Relaxed structures: Im-3m Li(111) on Pm-3m TaIr3(111)

4 cells of Li(111) on 3 of TaIr3(111), with [1-10] along [1-21]; the film is strained by −3.1% and −3.1% in the plane and +2.0% along its normal. The learned potential PET-MAD placed the film on the substrate, for up to three pairs of terminations. DFT then relaxed up to 6 Å on each side of the interface, with the rest of the substrate held and the rest of the film rigid, and the same atoms of each slab alone.

The interface (54 Ir, 48 Li and 18 Ta atoms), relaxed in r2SCAN+rVV10:
120
Lattice="0 9.5187 0 -8.2434 -4.7594 0 0 0 38.4" pbc="T T F"
Ir -8.242 -3.152 7.515
Ir -6.888 -0.807 7.516
Ir -4.104 -0.806 7.517
Ir -5.494 1.607 7.515
Ir -6.851 3.953 7.517
Ir -4.14 3.952 7.516
Ir -1.356 3.953 7.517
Ir -2.746 6.366 7.515
Ir -1.392 8.712 7.516
Ta -2.748 1.584 7.553
Ta -5.495 6.343 7.553
Ta 0 6.343 7.553
Ta -2.75 -1.585 9.643
Ta -5.498 3.174 9.643
Ta -0.002 3.174 9.643
Ir -6.869 -3.965 9.716
Ir -5.495 -1.587 9.715
Ir -6.871 0.793 9.714
Ir -4.122 0.795 9.716
Ir -1.375 0.792 9.714
Ir -2.747 3.173 9.715
Ir -4.123 5.552 9.714
Ir -1.374 5.554 9.716
Ir 0.001 7.932 9.715
Ir -6.87 -2.38 11.962
Ir -4.122 -2.38 11.962
Ta -5.496 0 11.962
Ir -2.748 0 11.962
Ta 0 0 11.962
Ir -6.87 2.38 11.962
Ir -4.122 2.38 11.962
Ir -1.374 2.38 11.962
Ir -5.496 4.759 11.962
Ta -2.748 4.759 11.962
Ir 0 4.759 11.962
Ir -1.374 7.139 11.962
Ir -6.876 -0.797 14.207
Ir -4.119 -0.796 14.206
Ir -1.381 -0.797 14.206
Ir -5.498 1.592 14.204
Ta -2.748 1.586 14.158
Ir -0.002 1.594 14.206
Ir -6.867 3.964 14.206
Ir -4.129 3.964 14.205
Ir -1.371 3.963 14.207
Ta -5.496 6.345 14.158
Ta -0.001 6.345 14.159
Ir -2.748 6.352 14.206
Ir -6.871 -3.963 16.426
Ir -5.499 -1.591 16.43
Ir -6.875 0.793 16.428
Ir -4.126 0.8 16.424
Ir -1.379 0.792 16.425
Ir -2.755 3.169 16.424
Ir -4.124 5.555 16.426
Ir -1.374 5.553 16.428
Ir -0.005 7.931 16.424
Ta -2.755 -1.586 16.562
Ta -5.501 3.174 16.559
Ta -0.006 3.177 16.56
Ta -5.494 -0.004 18.536
Ta -2.757 4.758 18.545
Ta -0.002 -0.001 18.557
Ir -6.877 -2.383 18.693
Ir -2.754 0.004 18.682
Ir -6.877 2.382 18.686
Ir -4.124 2.38 18.706
Ir -1.378 2.372 18.678
Ir -5.499 4.758 18.677
Ir -0.001 4.761 18.71
Ir -4.119 7.137 18.71
Ir -1.369 7.134 18.684
Li -2.716 1.566 20.718
Li -5.526 6.315 20.689
Li -8.237 1.606 20.78
Li -6.86 -0.875 20.929
Li -1.539 -0.853 20.852
Li -5.561 1.655 20.863
Li -6.723 3.946 20.924
Li -1.341 3.865 20.871
Li -2.629 6.381 20.942
Li -4.102 -0.843 20.989
Li -0.052 1.651 20.974
Li -4.2 3.94 20.977
Li -4.006 1.678 23.126
Li -4.236 6.468 23.132
Li -0.027 4.383 23.21
Li -0.069 8.862 23.152
Li -6.942 -2.951 23.632
Li -6.765 1.865 23.673
Li -2.775 4.142 23.696
Li -2.776 -0.686 23.807
Li -5.53 -0.611 24.608
Li -1.36 1.796 24.608
Li -5.515 4.175 24.633
Li -1.396 6.533 24.674
Li -4.134 1.782 25.952
Li -0.012 4.161 25.952
Li -4.134 6.541 25.952
Li -0.012 8.921 25.952
Li -6.879 -2.978 26.854
Li -2.757 -0.599 26.854
Li -6.879 1.781 26.854
Li -2.757 4.161 26.854
Li -5.504 -0.598 27.978
Li -1.383 1.782 27.978
Li -5.504 4.162 27.978
Li -1.383 6.541 27.978
Li -4.131 1.781 29.009
Li -0.009 4.16 29.009
Li -4.131 6.54 29.009
Li -0.009 8.92 29.009
Li -6.878 -2.977 29.722
Li -2.756 -0.597 29.722
Li -6.878 1.782 29.722
Li -2.756 4.162 29.722
Li -5.503 -0.598 31.087
Li -1.381 1.782 31.087
Li -5.503 4.161 31.087
Li -1.381 6.541 31.087

The slab of Pm-3m TaIr3(111) alone (54 Ir and 18 Ta atoms), relaxed in r2SCAN+rVV10:
72
Lattice="0 9.5187 0 -8.2434 -4.7594 0 0 0 25.6" pbc="T T F"
Ir -8.242 -3.152 7.236
Ir -6.888 -0.807 7.237
Ir -4.104 -0.806 7.239
Ir -5.494 1.607 7.236
Ir -6.851 3.953 7.239
Ir -4.14 3.952 7.237
Ir -1.356 3.953 7.239
Ir -2.746 6.366 7.236
Ir -1.392 8.712 7.237
Ta -2.748 1.584 7.274
Ta -5.495 6.343 7.274
Ta 0 6.343 7.274
Ir -6.869 -3.965 9.438
Ir -5.495 -1.587 9.436
Ta -2.75 -1.585 9.365
Ir -6.871 0.793 9.436
Ir -4.122 0.795 9.438
Ir -1.375 0.792 9.436
Ta -5.498 3.174 9.365
Ir -2.747 3.173 9.436
Ta -0.002 3.174 9.365
Ir -4.123 5.552 9.436
Ir -1.374 5.554 9.438
Ir 0.001 7.932 9.436
Ir -6.87 -2.38 11.684
Ir -4.122 -2.38 11.684
Ta -5.496 0 11.684
Ir -2.748 0 11.684
Ta 0 0 11.684
Ir -6.87 2.38 11.684
Ir -4.122 2.38 11.684
Ir -1.374 2.38 11.684
Ir -5.496 4.759 11.684
Ta -2.748 4.759 11.684
Ir 0 4.759 11.684
Ir -1.374 7.139 11.684
Ir -8.243 -3.172 13.928
Ta -5.499 -3.171 13.9
Ir -6.87 -0.794 13.928
Ir -4.122 -0.793 13.926
Ir -1.374 -0.794 13.928
Ir -5.495 1.587 13.928
Ta -2.751 1.588 13.9
Ir -6.87 3.966 13.926
Ir -4.122 3.965 13.928
Ir -1.374 3.966 13.926
Ir -2.747 6.346 13.928
Ta -0.003 6.348 13.9
Ir -6.881 -3.968 16.167
Ir -5.5 -1.576 16.167
Ta -2.757 -1.581 16.236
Ir -6.866 0.791 16.162
Ir -4.133 0.792 16.167
Ir -1.37 0.791 16.162
Ta -5.505 3.179 16.236
Ir -2.752 3.183 16.167
Ta -0.009 3.179 16.236
Ir -4.118 5.55 16.162
Ir -1.385 5.551 16.167
Ir -0.004 7.942 16.167
Ta -5.503 0.004 18.34
Ta -0.008 0.004 18.34
Ta -2.756 4.764 18.34
Ir -6.907 -2.358 18.353
Ir -4.098 -2.359 18.357
Ir -2.755 -0.031 18.356
Ir -6.846 2.401 18.357
Ir -4.159 2.401 18.353
Ir -1.35 2.401 18.357
Ir -5.502 4.729 18.356
Ir -0.007 4.729 18.356
Ir -1.411 7.161 18.353

The strained slab of Im-3m Li(111) alone (48 Li atoms), relaxed in r2SCAN+rVV10:
48
Lattice="0 9.5187 0 -8.2434 -4.7594 0 0 0 25.6" pbc="T T F"
Li -4.129 1.766 7.016
Li -0.007 4.146 7.016
Li -4.129 6.525 7.016
Li -0.007 8.905 7.016
Li -6.874 -2.989 8.309
Li -2.752 -0.61 8.309
Li -6.874 1.77 8.309
Li -2.752 4.15 8.309
Li -5.503 -0.616 9.054
Li -1.382 1.763 9.054
Li -5.503 4.143 9.054
Li -1.382 6.523 9.054
Li -4.132 1.757 10.163
Li -0.01 4.137 10.163
Li -4.132 6.517 10.163
Li -0.01 8.896 10.163
Li -6.877 -3 11.262
Li -2.756 -0.62 11.262
Li -6.877 1.76 11.262
Li -2.756 4.139 11.262
Li -5.501 -0.619 12.209
Li -1.379 1.761 12.209
Li -5.501 4.141 12.209
Li -1.379 6.52 12.209
Li -4.128 1.758 13.328
Li -0.006 4.138 13.328
Li -4.128 6.517 13.328
Li -0.006 8.897 13.328
Li -6.873 -3.002 14.229
Li -2.751 -0.622 14.229
Li -6.873 1.757 14.229
Li -2.751 4.137 14.229
Li -5.498 -0.622 15.354
Li -1.377 1.758 15.354
Li -5.498 4.138 15.354
Li -1.377 6.517 15.354
Li -4.125 1.757 16.385
Li -0.003 4.136 16.385
Li -4.125 6.516 16.385
Li -0.003 8.896 16.385
Li -6.872 -3.001 17.098
Li -2.75 -0.621 17.098
Li -6.872 1.759 17.098
Li -2.75 4.138 17.098
Li -5.497 -0.622 18.462
Li -1.375 1.758 18.462
Li -5.497 4.138 18.462
Li -1.375 6.517 18.462
